Relaxed point defects in La3SnO6 (R-3)

Each is one defect in a periodic cell, named by the atoms that it adds and removes. Nearby atoms may have rearranged, and its site needn't be the most stable one. Unless it was free, the lattice is the bulk crystal's, which may come from another functional.

Ga in place of one Sn atom (GaLa18O36Sn5, charge +1), loosely relaxed in r2SCAN:
60
Lattice="5.1497 -8.9196 0 -5.1497 -8.9196 0 0 0 -11.4401" pbc="T T T"
O -1.562 -13.924 -10.713
O -0.82 -9.586 -10.68
O 2.284 -12.243 -10.594
O 0.632 -1.56 -10.369
O 3.497 -8.705 -10.304
O -4.091 -7.578 -10.319
La 0.978 -8.276 -9.97
La -2.467 -5.66 -9.936
La 1.589 -3.981 -9.944
Sn 0.292 -11.926 -9.588
La -0.918 -15.541 -9.209
La 3.709 -10.881 -9.18
La -2.636 -9.322 -9.182
O -1.013 -7.253 -8.906
O -0.602 -4.356 -8.89
O 1.699 -6.224 -8.839
O 0.833 -13.913 -8.508
O 1.391 -10.294 -8.511
O -2.425 -11.566 -8.447
Sn 0.009 -5.947 -7.631
O -2.758 -9.216 -6.823
O -0.795 -15.903 -6.727
O 3.817 -10.482 -6.75
O 0.627 -7.535 -6.364
O -1.674 -5.675 -6.409
O 1.033 -4.642 -6.354
La 0.968 -14.25 -6.098
La -2.549 -11.469 -6.126
La 1.519 -9.882 -6.133
Sn 4.887 -8.854 -5.623
La -1.579 -7.911 -5.302
La 2.475 -6.249 -5.3
La -0.926 -3.605 -5.271
O -1.036 -13.241 -4.967
O 1.689 -12.108 -4.985
O -0.612 -10.309 -4.932
O 2.871 -8.566 -4.636
O -3.569 -6.886 -4.521
O 0.886 -2.371 -4.524
Sn 0.004 -11.892 -3.699
O 1.848 -6.224 -2.998
O -0.757 -4.255 -2.962
O -1.129 -7.434 -2.914
O 0.661 -13.439 -2.389
O -1.658 -11.664 -2.391
O 1.075 -10.553 -2.409
La 2.614 -8.594 -2.255
La -3.553 -6.858 -2.242
La 0.996 -2.391 -2.244
Sn 0.011 -5.953 -1.907
La -1.618 -14.017 -1.51
La 2.642 -12.252 -1.488
La -0.998 -9.437 -1.49
O -0.639 -16.311 -1.388
O 4.095 -10.293 -1.396
O -3.456 -9.137 -1.377
O 1.144 -4.471 -0.887
O 0.776 -7.655 -0.84
O -1.822 -5.687 -0.799
Ga -5.11 -8.916 -0.074

Ga in place of one Sn atom (GaLa18O36Sn5, atomic moments summing to 0.8 μB), loosely relaxed in r2SCAN:
60
Lattice="5.1497 -8.9196 0 -5.1497 -8.9196 0 0 0 -11.4401" pbc="T T T"
Ga 0.005 -0.014 -11.438
O 2.099 -12.229 -10.56
O -1.286 -13.473 -10.542
O -0.739 -9.998 -10.539
O 3.486 -8.649 -10.255
O -4.089 -7.633 -10.24
O 0.592 -1.584 -10.217
La 0.987 -8.282 -9.939
La -2.512 -5.619 -9.949
La 1.52 -3.931 -9.947
Sn -0.084 -11.892 -9.443
La -0.896 -15.552 -9.173
La 3.58 -10.856 -9.185
La -2.706 -9.29 -9.184
O -1.031 -7.296 -8.85
O 1.685 -6.175 -8.856
O -0.635 -4.385 -8.84
O -2.422 -11.546 -8.457
O 0.936 -14.278 -8.419
O 1.577 -9.871 -8.409
Sn 0.006 -5.954 -7.569
O -0.792 -15.972 -6.786
O 3.918 -10.546 -6.783
O -3.124 -9.197 -6.806
O 0.639 -7.509 -6.274
O -1.667 -5.72 -6.286
O 1.054 -4.618 -6.292
La -2.589 -11.539 -6.151
La 0.993 -14.331 -6.144
La 1.622 -9.824 -6.138
Sn 0.003 -0.009 -5.714
La -1.612 -8.028 -5.29
La 2.602 -6.317 -5.276
La -0.979 -3.522 -5.29
O -0.632 -10.343 -5.15
O -1.04 -13.234 -5.146
O 1.677 -12.134 -5.145
O 3.129 -8.663 -4.625
O -3.899 -7.301 -4.645
O 0.808 -1.894 -4.647
Sn 0.005 -11.904 -3.859
O -1.555 -7.96 -3.008
O 2.476 -6.317 -2.986
O -0.937 -3.575 -3.015
O 0.644 -13.472 -2.582
O -1.677 -11.684 -2.579
O 1.035 -10.559 -2.575
La 0.902 -2.317 -2.261
La 2.713 -8.557 -2.246
La -3.585 -7.005 -2.247
Sn 0.033 -5.981 -1.986
La -1.523 -13.926 -1.485
La 2.521 -12.23 -1.481
La -0.989 -9.579 -1.487
O -0.583 -16.273 -1.203
O 4.099 -10.223 -1.193
O -3.48 -9.213 -1.18
O 0.728 -7.857 -0.892
O -2.043 -5.647 -0.886
O 1.3 -4.368 -0.876

Ga in place of one Sn atom (GaLa18O36Sn5, charge -1), loosely relaxed in r2SCAN:
60
Lattice="5.1497 -8.9196 0 -5.1497 -8.9196 0 0 0 -11.4401" pbc="T T T"
O 2.511 -12.21 -10.687
O -1.524 -13.818 -10.588
O -0.91 -9.795 -10.606
O -4.124 -7.569 -10.21
O 3.48 -8.685 -10.148
O 0.626 -1.538 -10.139
La 0.982 -8.307 -9.979
La -2.579 -5.527 -9.952
La 1.562 -3.928 -9.942
Sn -0.172 -11.712 -9.683
La -0.975 -15.476 -9.084
La 3.572 -10.95 -9.105
La -2.624 -9.193 -9.103
O -1.064 -7.226 -8.989
O 1.664 -6.228 -8.889
O -0.626 -4.381 -8.911
O -2.037 -11.578 -8.562
O 1.238 -10.184 -8.528
O 0.845 -14.084 -8.431
Sn -0.017 -5.954 -7.671
O -2.554 -9.242 -6.86
O 3.533 -10.876 -6.807
O -0.892 -15.755 -6.704
O 1.039 -4.593 -6.482
O 0.588 -7.503 -6.38
O -1.674 -5.69 -6.408
La 1.501 -9.909 -6.166
La 0.956 -14.24 -6.122
La -2.532 -11.465 -6.149
Ga 4.788 -8.682 -5.763
La -1.579 -7.911 -5.28
La 2.463 -6.228 -5.304
La -0.943 -3.592 -5.303
O -1.079 -13.172 -5.099
O 1.655 -12.148 -5.016
O -0.644 -10.294 -4.977
O 2.907 -8.576 -4.776
O -3.651 -6.982 -4.612
O 0.942 -2.445 -4.59
Sn -0.024 -11.904 -3.792
O 2.287 -6.271 -3.01
O -1.302 -7.52 -2.869
O -0.834 -4.109 -2.879
O 1.058 -10.574 -2.584
O 0.563 -13.456 -2.503
O -1.655 -11.617 -2.513
La 2.61 -8.543 -2.388
La -3.666 -6.869 -2.342
La 0.993 -2.367 -2.32
Sn -0.298 -5.886 -1.728
La -1.644 -13.911 -1.464
La 2.509 -12.196 -1.495
La -0.938 -9.504 -1.515
O -0.665 -16.29 -1.261
O 4.105 -10.231 -1.321
O -3.475 -9.134 -1.283
O -2.33 -5.621 -0.881
O 0.967 -8.374 -0.798
O 1.504 -3.935 -0.771
Sn 5.137 -8.926 -0.004
